Relaxed structures from a DFT study of N on C's site in SiC (P63mc)

They can include metastable forms and reference structures, such as a clean host or a free molecule. Learned potentials proposed many of the starting structures, and made any amorphous part.

A periodic cell (C47NSi48, net moment 1 μB), relaxed in DD-RSH-CAM:
96
Lattice="0 0 10.0772 9.2335 5.3309 0 0 10.6619 0" pbc="T T T"
C 1.531 2.662 1.905
C 4.613 2.664 1.884
C 3.074 5.33 1.884
C 6.151 5.329 1.882
C 9.232 5.337 1.904
C 1.537 7.999 1.883
C 4.617 7.996 1.883
C 7.698 7.994 1.905
C 3.078 10.661 1.883
C 6.156 10.661 1.883
C 9.232 10.665 1.883
C 7.693 13.33 1.883
Si 1.534 4.449 2.515
Si 4.61 4.44 2.516
Si 7.684 4.441 2.515
Si 3.075 7.107 2.516
Si 6.147 7.102 2.515
Si 9.23 7.107 2.502
Si 1.543 9.771 2.515
Si 4.617 9.771 2.517
Si 7.693 9.781 2.515
Si 3.079 12.433 2.516
Si 6.152 12.438 2.516
Si 9.23 12.442 2.518
C 3.06 1.771 4.408
C 1.523 4.431 4.408
C 4.613 4.442 4.409
C 7.696 4.464 4.409
C 3.076 7.107 4.41
C 6.172 7.1 4.408
N 9.23 7.107 4.409
C 1.538 9.788 4.407
C 4.618 9.772 4.411
C 7.706 9.768 4.407
C 6.152 12.441 4.41
C 9.232 12.444 4.41
Si 1.557 2.677 5.048
Si 4.61 2.668 5.04
Si 3.076 5.326 5.04
Si 6.147 5.327 5.044
Si 1.537 8.001 5.042
Si 4.622 7.996 5.042
Si 7.673 8.017 5.045
Si 0.006 10.635 5.044
Si 3.083 10.658 5.043
Si 6.157 10.66 5.042
Si 9.231 10.671 5.043
Si 7.696 13.334 5.042
C 1.522 2.658 6.913
C 4.609 2.661 6.924
C 3.069 5.329 6.924
C 6.15 5.329 6.926
C 9.227 5.346 6.912
C 1.534 7.999 6.925
C 4.615 7.992 6.924
C 7.703 7.986 6.913
C 3.073 10.659 6.926
C 6.154 10.659 6.925
C 9.228 10.662 6.926
C 7.688 13.33 6.924
Si 3.073 3.553 7.546
Si 6.156 8.882 7.543
Si 9.229 14.22 7.543
Si 1.539 0.89 7.554
Si 0 3.556 7.554
Si 6.151 3.551 7.552
Si 1.537 6.223 7.554
Si 4.611 6.219 7.552
Si 7.69 6.218 7.558
Si 3.08 8.882 7.552
Si 4.617 11.549 7.554
Si 7.691 11.556 7.551
C 3.076 3.554 9.448
C 6.157 3.557 9.448
C 1.542 6.225 9.449
C 4.619 6.222 9.448
C 0.005 8.897 9.448
C 3.085 8.888 9.448
C 6.168 8.885 9.447
C 4.622 11.552 9.449
C 7.7 11.557 9.448
C 1.543 0.893 9.451
C 0.005 3.558 9.451
C 7.699 6.223 9.452
Si 0.002 0.008 10.074
Si 1.537 2.666 10.074
Si 4.618 2.666 10.069
Si 0.002 5.338 10.07
Si 3.077 5.334 10.069
Si 6.154 5.332 10.069
Si 1.543 8.001 10.069
Si 4.621 7.997 10.069
Si 7.702 7.997 10.074
Si 3.084 10.663 10.07
Si 6.161 10.665 10.069
Si 7.696 13.333 10.068

A periodic cell (C47NSi48, charge -1), relaxed in DD-RSH-CAM:
96
Lattice="0 0 10.0772 9.2335 5.3309 0 0 10.6619 0" pbc="T T T"
Si -0.001 0.074 0.006
Si 1.479 2.631 0.008
Si 7.759 7.959 0.006
Si 0.001 1.777 1.927
C 1.603 2.701 1.898
C 0 5.331 1.885
C 3.078 5.335 1.885
C 6.157 5.331 1.883
C 1.544 7.998 1.885
C 4.616 7.993 1.883
C 7.634 8.032 1.894
C 0.001 10.591 1.895
C 3.079 10.66 1.883
C 6.16 10.665 1.884
C 4.62 13.322 1.885
C 7.692 13.327 1.884
Si 3.077 1.779 2.518
Si 1.542 4.44 2.518
Si 4.611 4.437 2.506
Si 0 7.115 2.508
Si 3.078 7.108 2.501
Si 6.153 7.111 2.519
Si 1.535 9.771 2.519
Si 4.624 9.768 2.508
Si 7.69 9.772 2.52
Si 6.156 12.437 2.502
Si 7.697 15.1 2.518
C 3.051 1.769 4.414
C 1.52 4.423 4.414
C 4.607 4.436 4.403
C 7.7 4.467 4.414
C 0.001 7.116 4.405
C 3.078 7.107 4.404
C 6.18 7.099 4.415
C 1.532 9.8 4.415
C 4.625 9.769 4.405
C 7.715 9.754 4.416
C 6.156 12.437 4.404
N 9.232 7.107 4.602
Si 0 0.038 5.044
Si 1.506 2.645 5.045
Si 4.606 2.66 5.033
Si 0.002 5.34 5.035
Si 3.069 5.323 5.034
Si 6.147 5.324 5.033
Si 1.539 8.009 5.034
Si 4.628 7.992 5.034
Si 7.728 7.976 5.045
Si 3.087 10.657 5.034
Si 6.167 10.653 5.034
Si 7.698 13.338 5.033
C 0 -0.001 6.924
C 1.539 2.665 6.924
C 0.002 5.342 6.913
C 3.074 5.329 6.919
C 6.145 5.324 6.911
C 1.542 8.001 6.919
C 4.62 7.993 6.919
C 7.694 7.996 6.924
C 3.089 10.656 6.912
C 6.162 10.661 6.919
C 4.616 13.323 6.918
C 7.695 13.331 6.919
Si 0 3.567 7.552
Si 3.078 3.552 7.563
Si 1.54 6.225 7.556
Si 4.614 6.216 7.556
Si 7.682 6.212 7.551
Si 0.003 8.887 7.565
Si 3.084 8.884 7.556
Si 6.158 8.884 7.565
Si 1.552 11.542 7.552
Si 4.623 11.546 7.556
Si 7.698 11.555 7.556
Si 6.154 14.213 7.555
C 3.071 3.548 9.442
C 0.002 3.592 9.419
C 1.544 6.226 9.449
C 4.612 6.218 9.449
C 7.662 6.2 9.417
C 0.004 8.895 9.444
C 3.085 8.882 9.45
C 6.166 8.882 9.444
C 1.573 11.532 9.42
C 4.627 11.549 9.449
C 7.697 11.557 9.45
C 6.154 14.21 9.449
Si 4.605 2.664 10.068
Si 0.003 5.337 10.064
Si 3.071 5.319 10.069
Si 6.149 5.326 10.062
Si 1.534 8.008 10.068
Si 4.63 7.997 10.068
Si 3.085 10.66 10.063
Si 6.164 10.651 10.068
Si 7.703 13.338 10.068
